Relaxed surfaces of Pd5Si2 (C2/c)

Miller indices refer to the conventional cell with roughly a = 13.1 Å, b = 5.8 Å, c = 5.6 Å, beta = 97.7°. A slab's termination, or an adsorbate's site, needn't be the most stable one. Unless it was free, the lattice is the bulk crystal's, which may come from another functional.

A (111) slab with Pd8 beyond the crystal's formula (68 Pd and 24 Si atoms), relaxed in r2SCAN:
92
Lattice="9.5175 0 0 1.4801 11.6708 0 0 0 26.939" pbc="T T F"
Pd 2.056 11.306 7.402
Pd 8.913 10.825 7.746
Pd 6.168 11.033 7.874
Pd 4.663 4.91 7.993
Pd 5.301 2.24 8.249
Pd 1.216 8.761 8.316
Pd 8.225 1.75 8.404
Pd 4.198 7.662 8.389
Pd 2.729 1.25 8.596
Pd 8.252 7.102 8.626
Si 3.295 3.484 9.327
Pd 7.451 4.427 9.252
Si 5.988 6.427 9.26
Si 0.515 0.688 9.393
Pd 3.526 10.229 9.42
Si 8.636 9.317 9.456
Pd 0.913 3.177 9.701
Pd 2.329 5.711 9.732
Pd 6.32 8.925 9.725
Si 9.525 5.423 9.756
Si 5.491 11.38 9.998
Si 6.722 2.356 10.082
Si 2.654 8.116 10.056
Pd 7.828 11.623 10.136
Pd 10.443 10.523 10.517
Pd 4.969 4.677 10.658
Pd 9.965 7.607 10.826
Pd 4.451 1.917 10.891
Pd 7.347 6.602 11.245
Pd 1.941 0.792 11.315
Pd 8.597 1.523 11.311
Pd 4.495 7.307 11.298
Pd 9.13 4.479 11.92
Pd 2.516 3.695 11.962
Pd 8.072 9.414 11.965
Pd 5.136 10.209 11.979
Pd 6.616 3.216 12.339
Pd 2.564 9.066 12.303
Pd 1.989 6.325 12.799
Pd 6.008 0.465 12.851
Si 4.295 2.688 13.12
Si 9.867 8.434 13.116
Si 7.053 5.4 13.245
Pd 10.182 10.933 13.316
Si 3.009 11.239 13.267
Pd 4.706 5.127 13.389
Pd 0.755 1.917 13.623
Pd 6.232 7.723 13.55
Si 7.929 1.611 13.672
Si 3.884 7.45 13.694
Si 1.07 4.416 13.823
Si 6.643 10.161 13.819
Pd 3.45 0.714 14.088
Pd 8.949 6.525 14.14
Pd 8.374 3.784 14.636
Pd 4.322 9.634 14.6
Pd 5.802 2.641 14.96
Pd 2.866 3.436 14.974
Pd 1.808 8.371 15.019
Pd 8.422 9.155 14.977
Pd 7.517 0.387 15.623
Pd 6.443 5.542 15.641
Pd 2.341 11.327 15.628
Pd 3.591 6.248 15.694
Pd 6.486 10.933 16.048
Pd 0.973 5.243 16.113
Pd 5.969 8.173 16.281
Pd 0.495 2.327 16.422
Pd 3.11 1.227 16.803
Si 5.447 1.47 16.94
Si 8.284 4.734 16.883
Si 4.215 10.494 16.857
Pd 4.618 3.925 17.214
Pd 8.609 7.139 17.207
Si 1.413 7.427 17.183
Pd 10.024 9.673 17.238
Si 8.943 0.491 17.546
Pd 7.412 2.62 17.519
Si 2.302 3.532 17.483
Si 7.643 9.366 17.612
Si 4.95 6.423 17.679
Pd 3.487 8.423 17.687
Pd 2.686 5.748 18.313
Pd 8.209 11.6 18.342
Pd 6.74 5.188 18.55
Pd 2.713 11.1 18.535
Pd 9.722 4.089 18.623
Pd 5.637 10.61 18.69
Pd 6.275 7.939 18.946
Pd 4.77 1.817 19.065
Pd 2.025 2.025 19.193
Pd 8.882 1.544 19.537

A (111) slab with Si4 beyond the crystal's formula (70 Pd and 32 Si atoms), relaxed in r2SCAN:
102
Lattice="8.018 0 0 2.9817 13.8534 0 0 0 27.5659" pbc="T T F"
Pd 9.541 11.315 7.221
Si 6.233 5.477 8.049
Si 1.973 5.588 8.049
Pd 7.154 9.948 8.011
Si 7.592 12.391 7.95
Si 3.348 12.536 8.032
Pd 5.727 3.078 8.129
Pd 8.153 6.983 8.241
Pd 6.558 0.157 8.258
Si 9.329 9.17 8.288
Pd 1.568 0.712 8.427
Si 3.692 1.952 8.367
Pd 3.073 7.685 8.433
Si 7.901 2.295 8.515
Si 5.066 9.075 8.48
Pd 5.462 11.924 8.866
Pd 1.931 3.42 8.995
Pd 4.09 5.111 8.976
Pd 3.215 10.34 9.227
Pd 5.732 7.185 9.706
Pd 4.117 0.132 9.757
Pd 7.474 4.493 9.795
Pd 8.757 11.528 9.884
Pd 8.28 8.769 10.41
Pd 6.726 1.776 10.477
Pd 1.721 6.025 10.467
Pd 3.169 12.94 10.483
Pd 4.126 2.8 10.714
Pd 5.618 9.789 10.776
Pd 1.663 1.415 11.228
Pd 3.199 8.333 11.292
Si 2.094 3.953 11.444
Si 6.031 3.987 11.647
Si 3.602 10.916 11.568
Pd 4.208 5.479 11.802
Si 7.492 10.949 11.756
Pd 5.657 12.442 11.855
Si 3.783 0.797 12.14
Pd 7.136 6.171 12.057
Si 5.32 7.68 12.118
Pd 8.585 13.134 12.136
Si 7.689 0.639 12.289
Si 9.186 7.6 12.263
Pd 8.133 3.379 12.612
Pd 9.614 10.303 12.641
Pd 7.202 8.854 13.033
Pd 5.695 1.95 13.053
Pd 3.109 2.984 13.396
Pd 1.679 5.594 13.397
Pd 4.641 9.918 13.469
Pd 3.138 12.504 13.457
Pd 5.656 4.572 14.109
Pd 4.152 7.159 14.097
Pd 2.703 0.239 14.17
Pd 7.115 11.482 14.169
Pd 8.135 1.272 14.513
Pd 9.61 8.222 14.533
Pd 7.197 6.774 14.925
Pd 8.678 13.697 14.953
Si 6.141 2.583 15.277
Si 7.626 9.477 15.303
Si 2.028 2.425 15.426
Pd 8.227 3.942 15.43
Si 3.474 9.397 15.448
Pd 9.675 10.905 15.509
Pd 3.137 4.635 15.711
Si 9.32 6.127 15.81
Pd 4.585 11.597 15.764
Si 10.781 13.089 15.919
Si 5.191 6.16 15.998
Si 6.7 13.123 16.122
Pd 4.149 1.808 16.337
Pd 5.595 8.743 16.274
Pd 3.175 7.288 16.789
Pd 1.686 0.422 16.852
Pd 7.104 1.446 17.089
Pd 5.624 4.136 17.083
Pd 7.072 11.051 17.098
Pd 8.532 8.307 17.156
Pd 8.055 5.548 17.682
Pd 1.695 3.091 17.808
Pd 9.338 12.584 17.771
Pd 3.061 9.891 17.86
Pd 5.578 6.737 18.339
Pd 4.703 11.965 18.59
Pd 6.863 13.656 18.571
Pd 3.331 5.152 18.699
Si 5.929 0.928 19.051
Pd 4.243 2.51 19.139
Si 3.727 8.001 19.086
Pd 5.721 9.391 19.132
Si 2.12 1.271 19.199
Pd 7.272 3.066 19.308
Si 7.483 7.906 19.278
Pd 8.659 10.093 19.325
Pd 0.084 0.145 19.436
Si 5.446 4.54 19.534
Si 6.821 11.488 19.517
Si 2.56 11.599 19.517
Si 1.202 4.685 19.616
Pd 1.64 7.128 19.555
Pd 7.271 5.761 20.345

A (510) slab (50 Pd and 20 Si atoms), relaxed in r2SCAN:
70
Lattice="5.5492 0 0 -0.8638 15.8248 0 0 0 25.1678" pbc="T T F"
Si 2.95 1.814 7.364
Si 4.599 11.166 7.534
Pd 4.079 6.343 7.646
Pd 2.347 11.869 7.635
Pd 5.194 2.531 7.825
Pd 3.303 15.614 7.763
Pd 1.369 0.161 7.873
Pd 1.297 6.953 7.914
Pd 3.424 9.178 8.133
Si 0.215 4.803 8.241
Pd -0.531 13.364 8.203
Pd 2.434 3.876 8.27
Pd 0.68 9.75 8.402
Si 1.756 13.979 8.525
Si 2.952 7.148 9.527
Si 5.397 0.707 9.63
Pd 3.105 1.482 9.828
Pd 4.053 11.425 9.934
Pd 4.208 5.047 10.126
Pd -0.375 7.762 10.116
Pd 1.277 12.18 10.192
Pd 3.316 14.369 10.318
Pd 1.4 5.51 10.352
Pd 0.407 2.851 10.487
Pd 0.554 15.068 10.611
Pd 2.408 9.082 10.721
Si 0.188 9.979 10.71
Si 2.625 3.482 10.984
Si 2.911 12.459 11.865
Pd 4.932 0.855 12.126
Si -0.142 5.923 12.136
Pd 3.171 6.72 12.182
Pd -0.396 13.042 12.363
Pd 2.162 1.582 12.503
Pd 4.17 10.348 12.496
Pd 4.251 3.76 12.664
Pd 1.379 10.818 12.672
Pd 0.396 8.124 12.804
Pd 1.481 4.487 13.041
Pd 2.378 14.446 12.986
Si 0.142 15.243 13.032
Si 2.638 8.707 13.303
Si 3.788 1.86 14.184
Pd 3.141 12.084 14.447
Si -0.188 11.187 14.457
Pd 4.995 6.098 14.557
Pd 0.457 2.49 14.68
Pd 2.233 6.797 14.849
Pd 4.149 15.656 14.815
Pd 2.205 0.294 15.042
Pd 4.272 8.986 14.975
Pd 0.375 13.404 15.052
Pd 1.497 9.741 15.234
Pd 3.309 3.859 15.34
Si 1.016 4.634 15.538
Si 2.597 14.018 15.641
Si 3.793 7.187 16.643
Pd 4.869 11.416 16.766
Si 0.649 0.538 16.927
Pd 3.979 1.465 16.898
Pd 0.531 7.802 16.964
Pd 2.125 11.988 17.035
Pd 1.219 2.81 17.343
Pd 5.044 5.18 17.295
Pd 4.252 14.213 17.254
Pd 2.246 5.552 17.405
Pd 3.202 9.297 17.533
Pd 1.47 14.823 17.522
Si 0.951 10 17.634
Si 3.463 3.527 17.804

A (021) slab (50 Pd and 20 Si atoms), relaxed in r2SCAN:
70
Lattice="8.4504 0 0 0.3149 9.5123 0 0 0 27.2679" pbc="T T F"
Pd 4.017 0.501 7.641
Pd 6.748 3.532 7.945
Pd 1.874 8.656 8.12
Si 4.046 7.774 8.265
Si 2.104 1.565 8.35
Pd 5.034 5.678 8.411
Pd 8.139 6.405 8.433
Pd 1.028 3.6 8.565
Si 5.78 1.53 8.752
Pd 8.139 1.079 8.891
Pd 3.927 3.047 9.015
Pd 2.38 6.003 9.02
Pd 6.301 8.647 9.112
Si 6.821 5.056 9.737
Si 8.632 8.267 9.746
Pd 1.839 0.409 10.613
Pd 4.236 7.499 10.613
Si 0.633 2.433 10.71
Pd 6.718 2.806 10.656
Pd 4.642 0.906 10.937
Pd 0.443 4.781 10.976
Si 2.713 5.506 11.257
Pd 7.038 6.88 11.287
Pd 5.015 4.904 11.387
Pd 7.451 0.192 11.513
Pd 2.794 3.146 11.604
Pd 1.342 7.445 11.658
Si 3.529 8.969 12.298
Si 5.127 2.682 12.421
Pd 0.702 1.9 13.074
Pd 7.21 4.272 13.088
Pd 3.596 6.679 13.235
Pd 5.763 8.572 13.233
Si 5.914 6.203 13.424
Pd 1.565 4.761 13.563
Pd 3.601 1.29 13.705
Si 8.017 9.36 13.844
Pd 8.167 6.991 14.035
Pd 1.884 8.884 14.033
Pd 6.406 1.779 14.18
Pd 4.464 4.15 14.194
Si 8.489 3.369 14.847
Si 1.952 6.594 14.97
Pd 4.138 8.118 15.61
Pd 2.371 2.905 15.664
Pd 6.165 5.859 15.754
Pd 0.151 1.147 15.881
Si 2.452 0.544 16.011
Pd 6.893 8.683 15.981
Pd 4.722 1.269 16.292
Pd 0.523 5.145 16.331
Pd 6.897 3.244 16.612
Si 4.532 3.618 16.558
Pd 3.326 5.641 16.655
Pd 1.244 8.064 16.655
Si 6.795 0.994 17.531
Si 5.298 7.296 17.522
Pd 2.786 0.048 18.248
Pd 7.63 6.916 18.155
Pd 1.239 3.004 18.253
Pd 5.477 4.972 18.377
Si 7.836 4.521 18.516
Pd 4.137 2.451 18.703
Pd 5.791 9.158 18.835
Pd 0.131 0.372 18.857
Si 3.062 4.486 18.918
Si 1.434 7.789 19.003
Pd 3.607 6.907 19.148
Pd 6.868 2.518 19.323
Pd 1.148 5.55 19.627

A (31-1) slab (40 Pd and 16 Si atoms), relaxed in r2SCAN:
56
Lattice="8.018 0 0 1.154 8.3712 0 0 0 26.174" pbc="T T F"
Pd 2.585 1.778 7.578
Pd 6.69 3.98 7.557
Pd 4.271 5.343 7.622
Pd 8.355 6.882 7.71
Pd 4.889 0.236 8.118
Si 4.526 2.99 8.212
Si 0.46 2.626 8.413
Si 6.27 6.212 8.514
Si 2.429 6.422 8.598
Pd 2.269 4.077 9.049
Pd 0.838 0.305 9.166
Pd 6.367 2.063 9.489
Pd 7.752 4.957 9.916
Pd 4.532 7.142 9.86
Pd 3.489 1.703 10.173
Pd 7.566 7.675 10.341
Pd 4.803 4.335 10.417
Pd 0.796 2.491 10.902
Pd 2.099 6.201 10.941
Si 4.556 0.107 11.531
Si 0.434 0.185 11.49
Si 2.684 3.849 11.48
Si 6.753 3.709 11.632
Pd 6.463 1.412 12.204
Pd 6.181 6.04 12.216
Pd 3.615 7.971 12.536
Pd 3.85 2.323 12.88
Pd 0.808 4.527 12.851
Pd 3.665 5.128 13.323
Pd 8.64 7.332 13.294
Pd 0.858 1.684 13.638
Pd 6.31 3.615 13.958
Pd 6.027 8.243 13.97
Si 5.738 5.945 14.542
Si 6.78 1.176 14.643
Si 2.884 1.099 14.684
Si 1.788 5.805 14.694
Pd 2.373 3.454 15.233
Pd 3.677 7.164 15.272
Pd 4.924 1.98 15.833
Pd 7.688 5.32 15.757
Pd 9.001 7.952 16.001
Pd 7.959 2.513 16.314
Pd 4.738 4.698 16.258
Pd 6.124 7.592 16.685
Pd 2.48 0.979 17.008
Pd 2.203 5.577 17.125
Si 2.044 3.233 17.576
Si 6.221 3.443 17.66
Si 4.012 7.029 17.761
Si 7.964 6.665 17.962
Pd 6.448 1.048 18.056
Pd 4.135 2.773 18.464
Pd 8.219 4.312 18.552
Pd 5.801 5.675 18.617
Pd 1.888 7.877 18.596

A (312) slab (60 Pd and 24 Si atoms), relaxed in r2SCAN:
84
Lattice="9.5175 0 0 -2.2591 10.5872 0 0 0 25.8167" pbc="T T F"
Pd 4.417 2.098 7.416
Si 6.726 2.071 7.386
Pd 1.752 3.427 7.436
Si 0.942 1.25 7.469
Pd 2.454 6.213 7.64
Pd -1.396 6.799 7.616
Pd 8.295 0.272 7.892
Pd 5.102 8.065 7.911
Pd 3.325 10.229 7.945
Si 3.809 4.29 8.141
Si 0.247 5.228 8.052
Pd 8.703 3.012 8.308
Pd 0.471 10.532 8.252
Pd 6.117 4.296 8.364
Si 2.944 8.131 9.012
Si 6.458 6.637 9.204
Pd 0.645 7.651 9.272
Pd 7.343 8.87 9.476
Pd 6.375 1.639 9.691
Pd 0.766 1.113 9.825
Pd 3.291 2.599 9.829
Pd 4.237 5.995 9.782
Pd 1.634 4.885 9.971
Pd 8.255 5.302 10.048
Si 8.105 0.156 10.314
Si -0.15 9.655 10.443
Pd 2.181 10.026 10.472
Pd 4.684 8.701 10.605
Pd 8.436 2.644 11.249
Pd 5.664 3.934 11.22
Si 1.265 2.963 11.309
Si 4.798 1.733 11.501
Pd 2.295 7.216 11.543
Pd 6.337 6.673 11.663
Pd -0.614 7.782 11.834
Pd 2.549 0.897 11.964
Pd 7.308 10.171 12.118
Si 4.038 5.806 12.19
Pd 6.597 0.325 12.269
Si 7.616 4.711 12.381
Pd 0.438 4.982 12.467
Pd 3.169 3.634 12.583
Pd 1.711 9.369 13.233
Pd 4.442 8.021 13.35
Si 6.782 8.292 13.436
Pd 0.543 2.09 13.548
Si 0.842 7.197 13.627
Pd 7.089 2.832 13.699
Pd 4.59 1.519 13.853
Pd 5.494 5.221 13.982
Pd 8.061 6.33 14.154
Si 2.341 0.683 14.316
Pd 2.585 5.786 14.273
Si 3.615 10.04 14.507
Pd -0.784 9.068 14.597
Pd 5.961 10.359 14.567
Pd 0.196 4.302 15.212
Pd 2.699 2.977 15.345
Si 5.03 3.348 15.374
Si 8.552 2.26 15.503
Pd 6.142 7.701 15.768
Pd 3.246 8.117 15.846
Pd 6.373 1.303 15.992
Pd 0.643 7.007 16.034
Pd 1.589 10.404 15.987
Pd 0.764 0.777 16.126
Pd 7.055 4.133 16.341
Pd 4.235 5.352 16.545
Si 7.94 6.366 16.612
Si 1.936 4.872 16.805
Pd -1.237 8.707 17.453
Pd 5.695 9.991 17.509
Pd 4.409 2.471 17.564
Si 1.071 8.713 17.676
Si 4.633 7.775 17.765
Pd 8.362 2.143 17.925
Pd 1.555 2.774 17.872
Pd -0.222 4.938 17.906
Pd 6.276 6.204 18.201
Pd 2.426 6.789 18.176
Si 6.197 1.165 18.347
Si 0.413 0.345 18.43
Pd 2.722 0.318 18.401
Pd 3.128 9.576 18.38

A (511) slab (60 Pd and 24 Si atoms), relaxed in r2SCAN with the first 30 atoms held:
84
Lattice="8.018 0 0 1.8277 12.419 0 0 0 26.0242" pbc="T T F"
Pd 3.75 2.121 10.615
Pd 0.806 1.791 11.275
Pd 9.57 11.151 11.386
Pd 6.417 9.168 11.549
Si 1.968 6.625 11.685
Si 6.1 6.726 11.747
Pd 2.413 4.316 11.938
Pd 6.576 11.985 11.888
Pd 6.32 3.027 12.019
Pd 3.985 7.777 12.069
Si 2.633 0.617 12.21
Si 6.766 0.718 12.272
Pd 4.144 10.594 12.408
Pd 9.009 8.611 12.571
Pd 7.927 5.552 12.682
Pd 4.983 5.222 13.342
Pd 3.901 2.163 13.453
Pd 0.749 0.18 13.616
Si 6.145 10.056 13.753
Si 2.26 10.157 13.814
Pd 0.908 2.997 13.956
Pd 6.591 7.747 14.005
Pd 2.48 6.458 14.087
Pd 8.162 11.208 14.136
Si 6.811 4.047 14.278
Si 2.925 4.149 14.339
Pd 6.493 1.605 14.475
Pd 5.169 12.042 14.639
Pd 4.087 8.983 14.75
Pd 9.161 8.653 15.409
Pd 2.475 7.498 7.374
Pd 6.205 2.368 7.459
Pd 0.873 4.108 7.531
Si 3.581 12.115 7.59
Si 5.783 0.045 7.72
Pd 3.892 9.864 7.928
Si 8.428 6.397 7.984
Pd 7.99 8.722 7.989
Pd 3.665 0.989 8.052
Pd 6.364 5.237 8.091
Si 4.199 6.16 8.093
Pd 3.863 3.79 8.205
Pd 0.634 1.502 8.458
Pd 9.44 11.23 8.485
Pd 5.463 7.774 9.198
Pd 6.527 10.862 9.164
Si 1.955 3.212 9.51
Pd 2.238 5.718 9.468
Si 5.848 3.287 9.574
Pd 6.274 0.971 9.926
Pd 2.396 8.609 9.933
Pd 4.035 12.019 10.008
Si 8.297 9.635 10.13
Pd 7.942 4.261 10.186
Si 4.483 9.707 10.193
Pd 7.973 7.128 10.308
Pd 4.779 5.219 10.531
Pd 8.131 5.555 15.493
Pd 4.938 3.646 15.716
Si 0.41 1.067 15.831
Pd 4.969 6.513 15.838
Si 4.614 1.139 15.895
Pd 2.685 11.174 16.016
Pd 2.496 2.165 16.091
Pd 6.636 9.803 16.098
Si 7.062 7.487 16.451
Si 2.938 7.562 16.514
Pd 2.655 5.056 16.556
Pd 7.448 3 16.826
Pd 8.212 12.331 16.861
Pd 5.298 11.963 17.539
Pd 4.258 9.272 17.566
Pd 1.03 6.983 17.819
Si 0.694 4.614 17.931
Pd 6.546 5.537 17.934
Pd 4.921 2.052 18.035
Si 4.482 4.377 18.041
Pd 9.245 9.785 17.972
Pd 1.001 0.91 18.096
Si 7.127 10.729 18.304
Si 3.14 11.078 18.434
Pd 4.02 6.666 18.493
Pd 2.418 3.276 18.65
Pd 6.705 8.406 18.565

A (110) slab (30 Pd and 12 Si atoms), relaxed in r2SCAN:
42
Lattice="5.5492 0 0 -0.8638 7.0325 0 0 0 29.7069" pbc="T T F"
Pd 2.374 2.504 7.293
Si 0.17 3.077 7.777
Pd 0.36 0.446 8.15
Pd 4.164 4.784 8.25
Si 2.591 0.469 8.728
Pd 1.349 5.131 8.728
Pd 4.152 2.213 9.376
Pd 1.387 2.469 9.837
Si 2.944 4.227 10.242
Pd 3.334 6.652 10.339
Pd -0.373 4.291 11.08
Pd 0.6 6.964 11.086
Si -0.16 1.614 11.418
Pd 3.157 2.195 12.021
Pd 2.408 4.935 12.422
Si 0.172 5.504 13.014
Pd 4.939 0.138 13.319
Pd 0.369 2.8 13.394
Pd 2.171 0.475 14.046
Si 2.604 2.9 14.199
Pd 4.165 4.659 14.631
Pd 1.384 4.866 15.076
Si 2.946 6.625 15.508
Pd 4.242 2.018 15.661
Pd -0.369 6.726 16.313
Pd 1.475 2.355 16.388
Si -0.172 4.022 16.693
Pd 3.141 4.591 17.285
Pd 3.256 0.298 17.686
Si 1.024 0.879 18.289
Pd 4.949 2.562 18.621
Pd 0.373 5.235 18.627
Pd 2.215 2.874 19.368
Si 2.605 5.298 19.464
Pd 5.026 0.024 19.87
Pd 2.261 0.28 20.331
Si 3.822 2.024 20.979
Pd 4.2 4.395 20.979
Pd 1.385 4.741 21.457
Pd 0.504 2.047 21.557
Si -0.17 6.449 21.93
Pd 3.175 7.021 22.414

A (22-1) slab (50 Pd and 20 Si atoms), relaxed in r2SCAN:
70
Lattice="7.0853 0 0 -3.3686 11.9523 0 0 0 26.4298" pbc="T T F"
Pd 4.418 1.662 7.394
Si 2.226 2.281 7.724
Pd 0.147 1.145 7.783
Pd 5.145 4.534 8.012
Si -0.026 5.981 8.069
Pd 2.599 5.739 8.295
Pd 3.537 8.799 8.333
Pd 0.817 8.12 8.504
Pd 1.882 11.112 8.466
Pd 0.668 3.772 8.685
Si -2.789 10.975 8.697
Pd 2.538 0.263 9.075
Si 5.72 2.476 9.089
Pd -1.879 6.825 9.524
Pd 3.246 3.118 9.664
Si 2.83 7.306 9.952
Pd -1.239 9.527 10.082
Pd 0.721 6.057 10.411
Si 0.669 10.898 10.432
Pd 0.554 1.698 10.68
Pd 3.375 10.617 10.837
Pd 4.838 1.159 10.867
Pd 5.813 4.117 10.852
Si 1.387 3.887 11.084
Pd 1.283 8.719 11.175
Pd 3.253 5.314 11.503
Si -0.837 7.482 11.533
Pd 3.899 8.032 11.973
Pd -1.217 11.705 11.986
Si 6.892 0.347 12.467
Pd 2.814 2.512 12.563
Pd 1.403 11.03 12.809
Si 4.689 3.914 12.907
Pd 1.232 6.656 13.127
Pd 0.296 3.66 13.175
Pd -1.566 6.104 13.303
Pd -0.63 9.1 13.255
Si 2.062 8.846 13.523
Pd 5.348 1.73 13.621
Pd 3.937 10.248 13.867
Si 3.228 0.461 13.963
Pd 0.883 1.055 14.444
Pd 2.852 4.728 14.457
Si 0.503 5.278 14.896
Pd 3.498 7.446 14.927
Pd 5.469 4.041 15.255
Si -1.721 8.873 15.346
Pd 3.376 2.143 15.592
Pd 0.938 8.643 15.578
Pd 1.913 11.601 15.563
Pd -0.888 11.062 15.75
Si 6.083 1.862 15.998
Pd -1.055 6.703 16.019
Pd 0.905 3.233 16.348
Si 3.922 5.454 16.478
Pd 3.505 9.642 16.766
Pd 1.545 5.935 16.905
Si 1.031 10.284 17.341
Pd 0.496 0.545 17.355
Si 2.455 1.785 17.733
Pd -1.002 8.988 17.744
Pd -1.15 4.64 17.925
Pd 4.869 1.648 17.963
Pd 3.214 3.961 18.097
Pd 4.153 7.021 18.135
Si -0.308 6.779 18.361
Pd 1.606 8.226 18.418
Pd -0.481 11.615 18.647
Si -2.56 10.479 18.706
Pd 2.334 11.098 19.036
